Relaxed structures from a DFT study of an adlayer of SiF on Ni/Si-terminated NiSi(111)

They can include metastable forms and reference structures, such as a clean host or a free molecule. Learned potentials proposed many of the starting structures, and made any amorphous part.

A slab (F8Ni42Si56), relaxed in rev-vdW-DF2 with the first 51 atoms held:
106
Lattice="12.2077 0 0 -3.6401 9.4845 0 0 0 25" pbc="T T F"
Si 10.925 0.632 6
Si 5.643 3.794 6
Si 0.36 6.955 6
Ni 10.224 2.833 6.214
Ni 4.942 5.995 6.214
Ni -0.341 9.156 6.214
Si 5.426 0.475 6.349
Si 0.144 3.637 6.349
Si 7.069 6.798 6.349
Si 1.746 1.488 6.425
Si 8.671 4.65 6.425
Si 3.389 7.811 6.425
Ni 3.874 2.291 6.56
Ni -1.409 5.453 6.56
Ni 5.516 8.614 6.56
Si 8.455 1.331 6.774
Si 3.172 4.492 6.774
Si -2.11 7.654 6.774
Ni 6.365 2.25 7.511
Ni 1.083 5.412 7.511
Ni 8.008 8.573 7.511
Ni -0.119 1.743 7.78
Ni 6.806 4.905 7.78
Ni 1.523 8.066 7.78
Si 9.998 2.662 8.517
Si 4.716 5.824 8.517
Si -0.567 8.985 8.517
Ni 2.372 1.702 8.731
Ni 9.297 4.863 8.731
Ni 4.015 8.025 8.731
Si 6.102 0.357 8.942
Si 4.499 2.505 8.866
Si 0.82 3.518 8.942
Si -0.783 5.667 8.866
Si 7.745 6.68 8.942
Si 6.142 8.828 8.866
Ni 8.229 1.16 9.077
Ni 2.947 4.321 9.077
Ni -2.336 7.483 9.077
Si 0.603 0.2 9.291
Si 7.528 3.361 9.291
Si 2.246 6.522 9.291
Ni 10.721 1.119 10.028
Ni 5.438 4.28 10.028
Ni 0.156 7.441 10.028
Ni 4.236 0.612 10.296
Ni -1.046 3.773 10.296
Ni 5.879 6.934 10.296
Si 2.147 1.531 11.033
Si 9.072 4.692 11.033
Si 3.789 7.854 11.033
Ni 6.716 0.569 11.216
Ni 1.435 3.732 11.174
Ni 8.349 6.901 11.198
Si 8.849 1.357 11.416
Si 3.578 4.543 11.427
Si -1.703 7.676 11.425
Si 5.161 2.384 11.484
Si -0.106 5.54 11.507
Si 6.829 8.71 11.491
Ni 0.397 0.024 11.596
Ni 7.285 3.196 11.624
Ni 2.019 6.329 11.565
Si -0.358 2.226 11.791
Si 6.553 5.384 11.789
Si 1.308 8.552 11.804
Ni 9.721 3.127 12.595
Ni 4.443 6.332 12.636
Ni -0.808 9.448 12.598
Ni 3.288 2.653 12.784
Ni -1.995 5.783 12.801
Ni 4.966 8.943 12.827
Si 1.162 3.455 13.438
Si 6.532 0.333 13.527
Si 8.07 6.575 13.459
Si 2.564 6.767 13.849
Ni 7.511 8.791 13.816
Si 0.994 0.348 13.915
Ni 5.734 2.548 13.852
Ni 0.543 5.639 13.855
Ni -0.536 2.027 14.037
Si 7.872 3.363 13.993
Ni 6.382 5.139 14.041
Si 9.591 1.167 14.053
Si 4.245 4.383 14.066
Si -1.006 7.482 14.084
Ni 1.04 8.421 14.087
Si 3.907 1.125 14.45
Si -1.398 4.229 14.418
Si 5.59 7.37 14.422
Si 2.252 4.537 15.37
Si 9.182 7.629 15.379
Si 1.923 2.078 15.516
Si 8.809 5.172 15.501
Si 6.191 1.798 15.975
Si 2.002 8.884 16.087
Si 8.512 1.2 16.161
Si 4.381 8.308 16.288
F 2.103 5.278 16.801
F 8.945 8.328 16.814
F 1.377 1.726 16.993
F 8.225 4.846 16.975
F 5.637 2.756 17.157
F 9.413 1.89 17.311
F 1.188 8.401 17.399
F 4.742 7.606 17.697

A slab (F8Ni42Si56), relaxed in rev-vdW-DF2 with the first 51 atoms held:
106
Lattice="12.2077 0 0 -3.6401 9.4845 0 0 0 25" pbc="T T F"
Si 10.925 0.632 6
Si 5.643 3.794 6
Si 0.36 6.955 6
Ni 10.224 2.833 6.214
Ni 4.942 5.995 6.214
Ni -0.341 9.156 6.214
Si 5.426 0.475 6.349
Si 0.144 3.637 6.349
Si 7.069 6.798 6.349
Si 1.746 1.488 6.425
Si 8.671 4.65 6.425
Si 3.389 7.811 6.425
Ni 3.874 2.291 6.56
Ni -1.409 5.453 6.56
Ni 5.516 8.614 6.56
Si 8.455 1.331 6.774
Si 3.172 4.492 6.774
Si -2.11 7.654 6.774
Ni 6.365 2.25 7.511
Ni 1.083 5.412 7.511
Ni 8.008 8.573 7.511
Ni -0.119 1.743 7.78
Ni 6.806 4.905 7.78
Ni 1.523 8.066 7.78
Si 9.998 2.662 8.517
Si 4.716 5.824 8.517
Si -0.567 8.985 8.517
Ni 2.372 1.702 8.731
Ni 9.297 4.863 8.731
Ni 4.015 8.025 8.731
Si 6.102 0.357 8.942
Si 4.499 2.505 8.866
Si 0.82 3.518 8.942
Si -0.783 5.667 8.866
Si 7.745 6.68 8.942
Si 6.142 8.828 8.866
Ni 8.229 1.16 9.077
Ni 2.947 4.321 9.077
Ni -2.336 7.483 9.077
Si 0.603 0.2 9.291
Si 7.528 3.361 9.291
Si 2.246 6.522 9.291
Ni 10.721 1.119 10.028
Ni 5.438 4.28 10.028
Ni 0.156 7.441 10.028
Ni 4.236 0.612 10.296
Ni -1.046 3.773 10.296
Ni 5.879 6.934 10.296
Si 2.147 1.531 11.033
Si 9.072 4.692 11.033
Si 3.789 7.854 11.033
Ni 6.708 0.571 11.241
Ni 8.338 6.894 11.243
Ni 1.446 3.729 11.258
Si 8.833 1.359 11.381
Si 3.595 4.548 11.419
Si -0.105 5.55 11.423
Si -1.73 7.682 11.397
Si 6.809 8.719 11.439
Si 5.167 2.394 11.466
Ni 0.381 0.027 11.602
Ni 7.285 3.208 11.609
Ni 2.03 6.355 11.601
Si -0.312 2.237 11.783
Si 6.581 5.405 11.821
Si 1.323 8.557 11.849
Ni 9.753 3.107 12.526
Ni 4.501 6.342 12.588
Ni -0.812 9.432 12.58
Ni -1.996 5.762 12.737
Ni 4.955 8.97 12.813
Ni 3.299 2.649 12.852
Si 6.549 0.28 13.578
Si 1.243 3.466 13.645
Ni 0.425 5.633 13.648
Si 8.176 6.711 13.582
Ni 7.447 8.917 13.726
Ni 5.795 2.558 13.801
Si 1.087 0.569 13.879
Si 7.914 3.374 13.905
Ni -0.584 2.046 13.982
Si 4.255 4.427 14.019
Si 2.571 6.231 13.958
Si -1.015 7.44 14.028
Si 9.523 1.219 14.055
Ni 6.434 5.157 14.056
Ni 1.158 8.227 14.149
Si 4.057 1.017 14.211
Si -1.327 4.207 14.329
Si 5.761 7.401 14.324
Si 8.856 5.067 15.451
Si 8.543 9.005 15.684
Si 6.24 1.918 15.965
Si -2.293 7.154 16.02
Si 2.441 7.54 16.008
Si 4.751 0.056 16.227
Si 8.457 1.102 16.179
Si 4.716 8.184 16.297
F 8.207 4.631 16.878
F 11.641 0.327 16.971
F 5.799 3.011 17.075
F 1.914 6.476 17.112
F 9.244 1.779 17.414
F -1.513 7.07 17.428
F 0.024 9.46 17.416
F 5.276 7.574 17.687

A slab (F8Ni42Si56), relaxed in rev-vdW-DF2 with the first 51 atoms held:
106
Lattice="12.2077 0 0 -3.6401 9.4845 0 0 0 25" pbc="T T F"
Si 10.925 0.632 6
Si 5.643 3.794 6
Si 0.36 6.955 6
Ni 10.224 2.833 6.214
Ni 4.942 5.995 6.214
Ni -0.341 9.156 6.214
Si 5.426 0.475 6.349
Si 0.144 3.637 6.349
Si 7.069 6.798 6.349
Si 1.746 1.488 6.425
Si 8.671 4.65 6.425
Si 3.389 7.811 6.425
Ni 3.874 2.291 6.56
Ni -1.409 5.453 6.56
Ni 5.516 8.614 6.56
Si 8.455 1.331 6.774
Si 3.172 4.492 6.774
Si -2.11 7.654 6.774
Ni 6.365 2.25 7.511
Ni 1.083 5.412 7.511
Ni 8.008 8.573 7.511
Ni -0.119 1.743 7.78
Ni 6.806 4.905 7.78
Ni 1.523 8.066 7.78
Si 9.998 2.662 8.517
Si 4.716 5.824 8.517
Si -0.567 8.985 8.517
Ni 2.372 1.702 8.731
Ni 9.297 4.863 8.731
Ni 4.015 8.025 8.731
Si 6.102 0.357 8.942
Si 4.499 2.505 8.866
Si 0.82 3.518 8.942
Si -0.783 5.667 8.866
Si 7.745 6.68 8.942
Si 6.142 8.828 8.866
Ni 8.229 1.16 9.077
Ni 2.947 4.321 9.077
Ni -2.336 7.483 9.077
Si 0.603 0.2 9.291
Si 7.528 3.361 9.291
Si 2.246 6.522 9.291
Ni 10.721 1.119 10.028
Ni 5.438 4.28 10.028
Ni 0.156 7.441 10.028
Ni 4.236 0.612 10.296
Ni -1.046 3.773 10.296
Ni 5.879 6.934 10.296
Si 2.147 1.531 11.033
Si 9.072 4.692 11.033
Si 3.789 7.854 11.033
Ni 8.367 6.902 11.208
Ni 6.699 0.565 11.258
Ni 1.436 3.735 11.284
Si 8.838 1.375 11.404
Si 5.182 2.401 11.432
Si 3.598 4.564 11.428
Si -1.702 7.667 11.414
Si 6.799 8.712 11.438
Si -0.098 5.548 11.451
Ni 7.306 3.203 11.633
Ni 2.042 6.35 11.568
Ni -3.253 9.48 11.559
Si -0.361 2.188 11.754
Si 6.642 5.417 11.772
Si 1.28 8.558 11.861
Ni 9.722 3.128 12.622
Ni 4.526 6.354 12.618
Ni -0.858 9.446 12.608
Ni 3.327 2.666 12.794
Ni -1.975 5.775 12.788
Ni 4.918 8.968 12.803
Si 6.525 0.301 13.592
Si 1.131 3.216 13.552
Si 8.248 6.799 13.6
Ni 7.378 8.902 13.647
Ni 0.615 5.588 13.65
Ni 5.806 2.546 13.754
Si 2.643 6.689 13.845
Si 0.906 0.141 13.956
Ni -0.584 1.888 13.972
Si 7.906 3.392 14.034
Si 4.422 4.415 14.002
Ni 6.467 5.264 14.008
Si 9.502 1.186 14.054
Si 4.008 1.079 14.204
Si -1.058 7.401 14.213
Ni 1.063 8.324 14.17
Si -1.176 4.15 14.287
Si 5.742 7.426 14.367
Si 2.331 4.516 15.023
Si 8.101 5.212 15.633
Si -1.832 5.846 15.849
Si 6.192 1.981 15.952
Si 2.415 7.765 16.03
Si 4.637 0.179 16.246
Si 8.427 1.208 16.163
Si 4.713 8.306 16.315
F 2.202 4.077 16.56
F 5.747 3.099 17.037
F 7.438 5.246 17.102
F 1.871 6.688 17.117
F 9.288 1.943 17.323
F 3.551 0.011 17.424
F -1.347 5.821 17.385
F 5.219 7.688 17.72

A slab (F8Ni42Si56), relaxed in rev-vdW-DF2 with the first 51 atoms held:
106
Lattice="12.2077 0 0 -3.6401 9.4845 0 0 0 25" pbc="T T F"
Si 10.925 0.632 6
Si 5.643 3.794 6
Si 0.36 6.955 6
Ni 10.224 2.833 6.214
Ni 4.942 5.995 6.214
Ni -0.341 9.156 6.214
Si 5.426 0.475 6.349
Si 0.144 3.637 6.349
Si 7.069 6.798 6.349
Si 1.746 1.488 6.425
Si 8.671 4.65 6.425
Si 3.389 7.811 6.425
Ni 3.874 2.291 6.56
Ni -1.409 5.453 6.56
Ni 5.516 8.614 6.56
Si 8.455 1.331 6.774
Si 3.172 4.492 6.774
Si -2.11 7.654 6.774
Ni 6.365 2.25 7.511
Ni 1.083 5.412 7.511
Ni 8.008 8.573 7.511
Ni -0.119 1.743 7.78
Ni 6.806 4.905 7.78
Ni 1.523 8.066 7.78
Si 9.998 2.662 8.517
Si 4.716 5.824 8.517
Si -0.567 8.985 8.517
Ni 2.372 1.702 8.731
Ni 9.297 4.863 8.731
Ni 4.015 8.025 8.731
Si 6.102 0.357 8.942
Si 4.499 2.505 8.866
Si 0.82 3.518 8.942
Si -0.783 5.667 8.866
Si 7.745 6.68 8.942
Si 6.142 8.828 8.866
Ni 8.229 1.16 9.077
Ni 2.947 4.321 9.077
Ni -2.336 7.483 9.077
Si 0.603 0.2 9.291
Si 7.528 3.361 9.291
Si 2.246 6.522 9.291
Ni 10.721 1.119 10.028
Ni 5.438 4.28 10.028
Ni 0.156 7.441 10.028
Ni 4.236 0.612 10.296
Ni -1.046 3.773 10.296
Ni 5.879 6.934 10.296
Si 2.147 1.531 11.033
Si 9.072 4.692 11.033
Si 3.789 7.854 11.033
Ni 6.711 0.565 11.213
Ni 1.443 3.72 11.179
Ni 8.337 6.904 11.302
Si 8.845 1.356 11.407
Si 3.584 4.54 11.424
Si -1.697 7.673 11.438
Si 5.154 2.384 11.473
Si -0.08 5.54 11.475
Si 6.827 8.721 11.46
Ni 0.405 0.023 11.595
Ni 7.279 3.19 11.618
Ni 2.026 6.321 11.567
Si -0.366 2.223 11.779
Si 6.568 5.385 11.806
Si 1.312 8.549 11.799
Ni 9.696 3.125 12.598
Ni 4.455 6.327 12.623
Ni -0.794 9.459 12.591
Ni -1.965 5.739 12.736
Ni 3.287 2.656 12.791
Ni 4.969 8.929 12.803
Si 1.161 3.455 13.445
Si 6.542 0.31 13.524
Si 8.111 6.562 13.646
Ni 5.699 2.522 13.833
Si 2.578 6.753 13.85
Ni 7.518 8.831 13.765
Si 1.031 0.54 13.898
Ni 0.536 5.639 13.851
Si 9.57 1.149 14.028
Ni -0.596 2.077 14
Si 7.825 3.2 13.986
Si -0.979 7.46 14.044
Si 4.246 4.389 14.057
Ni 6.387 5.111 14.056
Ni 1.054 8.41 14.087
Si 3.926 1.097 14.45
Si -1.395 4.25 14.419
Si 5.601 7.364 14.404
Si -2.983 8.032 15.2
Si 2.263 4.534 15.366
Si 8.7 4.946 15.372
Si 2.044 2.101 15.593
Si 6.16 1.804 15.972
Si 8.485 1.215 16.136
Si 1.997 8.891 16.09
Si 4.379 8.315 16.263
F 2.094 5.287 16.789
F 9.041 8.115 16.791
F 8.215 5.071 16.904
F 1.514 1.681 17.059
F 5.628 2.786 17.146
F 9.38 1.932 17.276
F 1.19 8.414 17.407
F 4.759 7.635 17.679

A slab (F10Ni42Si58), relaxed in rev-vdW-DF2 with the first 51 atoms held:
110
Lattice="12.2077 0 0 -3.6401 9.4845 0 0 0 25" pbc="T T F"
Si 10.925 0.632 6
Si 5.643 3.794 6
Si 0.36 6.955 6
Ni 10.224 2.833 6.214
Ni 4.942 5.995 6.214
Ni -0.341 9.156 6.214
Si 5.426 0.475 6.349
Si 0.144 3.637 6.349
Si 7.069 6.798 6.349
Si 1.746 1.488 6.425
Si 8.671 4.65 6.425
Si 3.389 7.811 6.425
Ni 3.874 2.291 6.56
Ni -1.409 5.453 6.56
Ni 5.516 8.614 6.56
Si 8.455 1.331 6.774
Si 3.172 4.492 6.774
Si -2.11 7.654 6.774
Ni 6.365 2.25 7.511
Ni 1.083 5.412 7.511
Ni 8.008 8.573 7.511
Ni -0.119 1.743 7.78
Ni 6.806 4.905 7.78
Ni 1.523 8.066 7.78
Si 9.998 2.662 8.517
Si 4.716 5.824 8.517
Si -0.567 8.985 8.517
Ni 2.372 1.702 8.731
Ni 9.297 4.863 8.731
Ni 4.015 8.025 8.731
Si 6.102 0.357 8.942
Si 4.499 2.505 8.866
Si 0.82 3.518 8.942
Si -0.783 5.667 8.866
Si 7.745 6.68 8.942
Si 6.142 8.828 8.866
Ni 8.229 1.16 9.077
Ni 2.947 4.321 9.077
Ni -2.336 7.483 9.077
Si 0.603 0.2 9.291
Si 7.528 3.361 9.291
Si 2.246 6.522 9.291
Ni 10.721 1.119 10.028
Ni 5.438 4.28 10.028
Ni 0.156 7.441 10.028
Ni 4.236 0.612 10.296
Ni -1.046 3.773 10.296
Ni 5.879 6.934 10.296
Si 2.147 1.531 11.033
Si 9.072 4.692 11.033
Si 3.789 7.854 11.033
Ni 8.354 6.904 11.242
Ni 6.697 0.577 11.292
Ni 1.43 3.732 11.313
Si 8.847 1.346 11.411
Si 5.167 2.406 11.4
Si 3.594 4.575 11.43
Si -0.098 5.548 11.438
Si -1.714 7.665 11.409
Si 6.809 8.712 11.433
Ni 7.306 3.163 11.547
Ni 0.387 0.013 11.61
Ni 2.031 6.345 11.596
Si -0.372 2.202 11.738
Si 6.623 5.394 11.825
Si 1.323 8.559 11.808
Ni 9.716 3.116 12.607
Ni 4.53 6.346 12.639
Ni -0.81 9.425 12.61
Ni 3.318 2.66 12.792
Ni -1.956 5.735 12.795
Ni 4.953 8.934 12.803
Ni 5.79 2.588 13.62
Si 1.121 3.255 13.576
Si 8.247 6.655 13.599
Si 6.593 0.283 13.697
Ni 0.585 5.567 13.698
Ni 7.45 8.833 13.718
Si 7.864 3.5 13.842
Si 1.05 0.456 13.925
Ni -0.613 1.933 13.932
Si 2.641 6.71 13.869
Si 9.525 1.14 14.037
Si 4.417 4.415 14.018
Si -0.95 7.402 14.004
Ni 1.115 8.344 14.077
Si 3.979 1.086 14.243
Ni 6.47 5.28 14.151
Si -1.298 4.153 14.358
Si 5.672 7.432 14.444
Si 2.332 4.564 15.061
Si 6.502 1.808 15.616
Si 8.524 8.748 15.677
Si -1.948 7.275 16.129
Si 2.213 7.934 16.119
Si 8.602 1.071 16.195
Si 7.374 5.157 16.233
Si 9.782 4.954 16.305
Si 4.69 0.497 16.373
Si 4.556 8.239 16.398
F 2.21 4.141 16.603
F 11.486 -0.001 16.946
F 7.201 6.495 17.149
F 1.678 6.755 17.096
F 6.669 4.03 17.182
F 9.337 1.879 17.377
F -1.046 7.842 17.353
F 3.851 0.807 17.704
F 10.35 4.431 17.723
F 4.874 7.571 17.831

A slab (F10Ni42Si58), relaxed in rev-vdW-DF2 with the first 51 atoms held:
110
Lattice="12.2077 0 0 -3.6401 9.4845 0 0 0 25" pbc="T T F"
Si 10.925 0.632 6
Si 5.643 3.794 6
Si 0.36 6.955 6
Ni 10.224 2.833 6.214
Ni 4.942 5.995 6.214
Ni -0.341 9.156 6.214
Si 5.426 0.475 6.349
Si 0.144 3.637 6.349
Si 7.069 6.798 6.349
Si 1.746 1.488 6.425
Si 8.671 4.65 6.425
Si 3.389 7.811 6.425
Ni 3.874 2.291 6.56
Ni -1.409 5.453 6.56
Ni 5.516 8.614 6.56
Si 8.455 1.331 6.774
Si 3.172 4.492 6.774
Si -2.11 7.654 6.774
Ni 6.365 2.25 7.511
Ni 1.083 5.412 7.511
Ni 8.008 8.573 7.511
Ni -0.119 1.743 7.78
Ni 6.806 4.905 7.78
Ni 1.523 8.066 7.78
Si 9.998 2.662 8.517
Si 4.716 5.824 8.517
Si -0.567 8.985 8.517
Ni 2.372 1.702 8.731
Ni 9.297 4.863 8.731
Ni 4.015 8.025 8.731
Si 6.102 0.357 8.942
Si 4.499 2.505 8.866
Si 0.82 3.518 8.942
Si -0.783 5.667 8.866
Si 7.745 6.68 8.942
Si 6.142 8.828 8.866
Ni 8.229 1.16 9.077
Ni 2.947 4.321 9.077
Ni -2.336 7.483 9.077
Si 0.603 0.2 9.291
Si 7.528 3.361 9.291
Si 2.246 6.522 9.291
Ni 10.721 1.119 10.028
Ni 5.438 4.28 10.028
Ni 0.156 7.441 10.028
Ni 4.236 0.612 10.296
Ni -1.046 3.773 10.296
Ni 5.879 6.934 10.296
Si 2.147 1.531 11.033
Si 9.072 4.692 11.033
Si 3.789 7.854 11.033
Ni 6.725 0.562 11.203
Ni 1.429 3.753 11.281
Ni 8.326 6.886 11.308
Si 8.856 1.361 11.401
Si 5.194 2.392 11.429
Si 3.59 4.577 11.424
Si -0.113 5.556 11.418
Si -1.723 7.64 11.417
Si 6.776 8.711 11.438
Ni 7.309 3.161 11.535
Ni 2.016 6.368 11.603
Ni -3.261 9.474 11.561
Si -0.328 2.204 11.764
Si 6.54 5.369 11.85
Si 1.32 8.607 11.895
Ni 9.757 3.113 12.597
Ni -0.824 9.401 12.571
Ni 3.336 2.622 12.71
Ni 4.41 6.361 12.695
Ni -1.972 5.741 12.794
Ni 4.894 8.988 12.82
Si 6.56 0.504 13.543
Si 1.243 3.267 13.594
Ni 7.364 8.843 13.637
Ni 5.84 2.698 13.706
Ni 0.49 5.447 13.651
Si 8.117 6.64 13.656
Si 7.892 3.619 13.776
Si 0.914 0.034 13.863
Si 2.378 6.872 13.863
Si 9.55 1.2 14.034
Ni -0.539 1.908 14.011
Si 4.243 4.372 14.023
Si -0.761 7.412 13.989
Ni 6.328 5.275 14.171
Ni 1.05 8.773 14.233
Si -1.329 4.113 14.402
Si 5.636 7.45 14.413
Si 3.22 1.26 14.477
Si 2.206 4.836 15.124
Si 1.145 1.79 15.54
Si -2.588 7.225 15.452
Si 6.462 2.112 15.767
Si 2.304 8.051 15.989
Si 8.57 1.207 16.146
Si 4.685 0.668 16.214
Si 9.592 4.991 16.243
Si 7.183 5.105 16.224
Si 4.616 8.374 16.353
F 2.079 4.615 16.715
F -2.998 8.239 16.662
F 6.476 3.547 16.918
F 0.894 1.725 17.118
F 1.58 7.193 17.158
F 9.387 1.95 17.332
F 6.801 5.962 17.527
F 3.881 0.475 17.6
F 10.201 4.752 17.714
F 4.916 7.801 17.83

A slab (F10Ni42Si58), relaxed in rev-vdW-DF2 with the first 51 atoms held:
110
Lattice="12.2077 0 0 -3.6401 9.4845 0 0 0 25" pbc="T T F"
Si 10.925 0.632 6
Si 5.643 3.794 6
Si 0.36 6.955 6
Ni 10.224 2.833 6.214
Ni 4.942 5.995 6.214
Ni -0.341 9.156 6.214
Si 5.426 0.475 6.349
Si 0.144 3.637 6.349
Si 7.069 6.798 6.349
Si 1.746 1.488 6.425
Si 8.671 4.65 6.425
Si 3.389 7.811 6.425
Ni 3.874 2.291 6.56
Ni -1.409 5.453 6.56
Ni 5.516 8.614 6.56
Si 8.455 1.331 6.774
Si 3.172 4.492 6.774
Si -2.11 7.654 6.774
Ni 6.365 2.25 7.511
Ni 1.083 5.412 7.511
Ni 8.008 8.573 7.511
Ni -0.119 1.743 7.78
Ni 6.806 4.905 7.78
Ni 1.523 8.066 7.78
Si 9.998 2.662 8.517
Si 4.716 5.824 8.517
Si -0.567 8.985 8.517
Ni 2.372 1.702 8.731
Ni 9.297 4.863 8.731
Ni 4.015 8.025 8.731
Si 6.102 0.357 8.942
Si 4.499 2.505 8.866
Si 0.82 3.518 8.942
Si -0.783 5.667 8.866
Si 7.745 6.68 8.942
Si 6.142 8.828 8.866
Ni 8.229 1.16 9.077
Ni 2.947 4.321 9.077
Ni -2.336 7.483 9.077
Si 0.603 0.2 9.291
Si 7.528 3.361 9.291
Si 2.246 6.522 9.291
Ni 10.721 1.119 10.028
Ni 5.438 4.28 10.028
Ni 0.156 7.441 10.028
Ni 4.236 0.612 10.296
Ni -1.046 3.773 10.296
Ni 5.879 6.934 10.296
Si 2.147 1.531 11.033
Si 9.072 4.692 11.033
Si 3.789 7.854 11.033
Ni 6.713 0.566 11.235
Ni 1.435 3.736 11.236
Ni 8.351 6.894 11.302
Si 8.852 1.344 11.4
Si 3.589 4.545 11.416
Si -1.692 7.664 11.444
Si 6.791 8.708 11.436
Si 5.157 2.388 11.456
Ni 7.295 3.135 11.546
Si -0.097 5.543 11.469
Ni 2.029 6.321 11.57
Ni -3.25 9.47 11.567
Si -0.321 2.198 11.749
Si 6.593 5.372 11.816
Si 1.327 8.556 11.821
Ni 9.753 3.112 12.562
Ni 4.482 6.337 12.613
Ni -0.801 9.457 12.639
Ni 3.294 2.644 12.794
Ni -1.955 5.738 12.801
Ni 4.901 8.971 12.826
Si 1.183 3.333 13.536
Si 6.543 0.398 13.623
Ni 7.372 8.864 13.619
Si 7.897 3.593 13.735
Ni 0.535 5.556 13.749
Si 8.125 6.659 13.677
Ni 5.791 2.561 13.774
Si 2.557 6.683 13.819
Si 0.92 0.159 13.872
Si 9.521 1.205 14.044
Ni -0.607 2 13.986
Si 4.288 4.415 14.006
Si -0.886 7.476 14.04
Ni 6.36 5.237 14.114
Ni 1.105 8.513 14.112
Si -1.347 4.141 14.405
Si 5.662 7.407 14.392
Si 3.944 1.187 14.455
Si 2.355 4.496 15.35
Si -2.624 7.106 15.526
Si 0.428 1.499 15.854
Si 2.24 8.135 15.944
Si 6.538 2.36 15.956
Si 8.514 1.147 16.173
Si 2.61 2.262 16.19
Si 7.083 4.652 16.219
Si 9.503 4.871 16.256
Si 4.576 8.292 16.311
F 2.076 5.389 16.693
F -3.064 8.088 16.738
F 5.491 1.741 17.051
F -0.319 0.993 17.177
F 1.458 7.964 17.336
F 9.339 1.812 17.399
F 6.514 5.385 17.546
F 10.171 4.593 17.697
F 2.946 2.143 17.759
F 4.915 7.679 17.759

A slab (F12Ni42Si60), relaxed in rev-vdW-DF2 with the first 51 atoms held:
114
Lattice="12.2077 0 0 -3.6401 9.4845 0 0 0 25" pbc="T T F"
Si 10.925 0.632 6
Si 5.643 3.794 6
Si 0.36 6.955 6
Ni 10.224 2.833 6.214
Ni 4.942 5.995 6.214
Ni -0.341 9.156 6.214
Si 5.426 0.475 6.349
Si 0.144 3.637 6.349
Si 7.069 6.798 6.349
Si 1.746 1.488 6.425
Si 8.671 4.65 6.425
Si 3.389 7.811 6.425
Ni 3.874 2.291 6.56
Ni -1.409 5.453 6.56
Ni 5.516 8.614 6.56
Si 8.455 1.331 6.774
Si 3.172 4.492 6.774
Si -2.11 7.654 6.774
Ni 6.365 2.25 7.511
Ni 1.083 5.412 7.511
Ni 8.008 8.573 7.511
Ni -0.119 1.743 7.78
Ni 6.806 4.905 7.78
Ni 1.523 8.066 7.78
Si 9.998 2.662 8.517
Si 4.716 5.824 8.517
Si -0.567 8.985 8.517
Ni 2.372 1.702 8.731
Ni 9.297 4.863 8.731
Ni 4.015 8.025 8.731
Si 6.102 0.357 8.942
Si 4.499 2.505 8.866
Si 0.82 3.518 8.942
Si -0.783 5.667 8.866
Si 7.745 6.68 8.942
Si 6.142 8.828 8.866
Ni 8.229 1.16 9.077
Ni 2.947 4.321 9.077
Ni -2.336 7.483 9.077
Si 0.603 0.2 9.291
Si 7.528 3.361 9.291
Si 2.246 6.522 9.291
Ni 10.721 1.119 10.028
Ni 5.438 4.28 10.028
Ni 0.156 7.441 10.028
Ni 4.236 0.612 10.296
Ni -1.046 3.773 10.296
Ni 5.879 6.934 10.296
Si 2.147 1.531 11.033
Si 9.072 4.692 11.033
Si 3.789 7.854 11.033
Ni 6.724 0.572 11.237
Ni 1.457 3.73 11.2
Ni 8.359 6.902 11.268
Si 8.865 1.358 11.421
Si 5.173 2.391 11.443
Si 3.593 4.55 11.42
Si -0.125 5.552 11.441
Si -1.699 7.699 11.434
Si 6.795 8.712 11.415
Ni 7.302 3.138 11.536
Ni 0.387 0 11.573
Ni 2.011 6.328 11.613
Si -0.311 2.221 11.766
Si 6.594 5.382 11.809
Si 1.333 8.556 11.788
Ni 9.791 3.139 12.574
Ni 4.446 6.315 12.669
Ni -0.826 9.473 12.663
Ni 3.342 2.621 12.797
Ni -1.976 5.784 12.825
Ni 4.928 8.97 12.843
Si 1.286 3.434 13.487
Si 6.529 0.349 13.625
Si 8.195 6.601 13.631
Ni 7.442 8.837 13.626
Si 7.903 3.554 13.723
Ni 0.45 5.628 13.733
Ni 5.818 2.538 13.762
Si 0.963 0.421 13.909
Si 9.579 1.219 14.031
Ni -0.556 2.077 14.017
Si 4.303 4.365 14.043
Si 2.52 6.48 13.992
Ni 1.1 8.408 14.026
Ni 6.403 5.249 14.091
Si -0.975 7.492 14.094
Si 3.985 1.08 14.413
Si 5.698 7.411 14.391
Si -1.349 4.209 14.453
Si 8.376 8.551 15.611
Si 2.419 8.152 15.8
Si 0.934 4.899 15.854
Si 0.455 2.523 16.016
Si 6.609 2.519 15.951
Si 3.214 4.339 16.136
Si 8.548 1.22 16.169
Si 7.256 4.802 16.18
Si -2.023 7.276 16.219
Si 2.799 1.967 16.287
Si 4.691 8.37 16.31
Si 9.633 4.98 16.353
F 7.513 9.073 16.877
F 5.522 2.036 17.078
F 0.37 5.785 17.093
F 1.663 8.118 17.221
F 4.028 5.103 17.302
F 9.382 1.829 17.404
F -0.185 2.133 17.443
F 6.77 5.658 17.468
F -1.332 7.948 17.505
F 2.987 1.259 17.717
F 10.118 4.421 17.785
F 4.952 7.816 17.793
